Relaxed structures: I4/mmm In(101) on Fm-3m K2Te(111)

3 cells of In(101) on 1 of K2Te(111), with [13-1] along [10-1]; the film is strained by +0.4% and −0.2% in the plane and +0.1% along its normal. The learned potential PET-MAD placed the film on the substrate, for up to three pairs of terminations. DFT then relaxed up to 6 Å on each side of the interface, with the rest of the substrate held and the rest of the film rigid, and the same atoms of each slab alone.

The interface (In15K8Te4), relaxed in r2SCAN+rVV10:
27
Lattice="5.7496 0 0 -2.8748 4.9793 0 0 0 43.2" pbc="T T F"
K -0.001 3.322 6.686
Te 0 0.001 7.791
K 2.883 1.669 9.004
K 0 0 11.338
Te 2.875 1.66 12.512
K 0 3.32 13.685
K 2.875 1.66 16.033
Te 0 3.32 17.206
K 0 0 18.38
K 0.02 3.34 20.745
Te 0.024 0.024 21.866
K 2.901 1.685 22.888
In 0.051 0.05 25.22
In 0.082 3.349 25.711
In 2.908 1.679 26.194
In -0.837 1.714 28.594
In 1.935 3.45 28.598
In -0.97 4.949 28.58
In 3.932 0.13 31.287
In 1.058 1.79 31.287
In -1.817 3.449 31.287
In 0.112 0.103 33.916
In 2.987 1.763 33.916
In 0.112 3.423 33.916
In 2.041 0.096 36.621
In -0.834 1.756 36.621
In 2.041 3.416 36.621

The strained slab of I4/mmm In(101) alone (In15), relaxed in r2SCAN+rVV10:
15
Lattice="5.7496 0 0 -2.8748 4.9793 0 0 0 24" pbc="T T F"
In 0.053 0.051 6.498
In 2.927 1.711 6.5
In 0.053 3.371 6.499
In 1.947 0.014 9.29
In -0.927 1.674 9.29
In 1.947 3.334 9.29
In 3.901 0.103 11.989
In 1.026 1.763 11.989
In -1.848 3.422 11.989
In 0.081 0.077 14.618
In 2.956 1.736 14.618
In 0.081 3.396 14.618
In 2.009 0.069 17.323
In -0.866 1.729 17.323
In 2.009 3.389 17.323
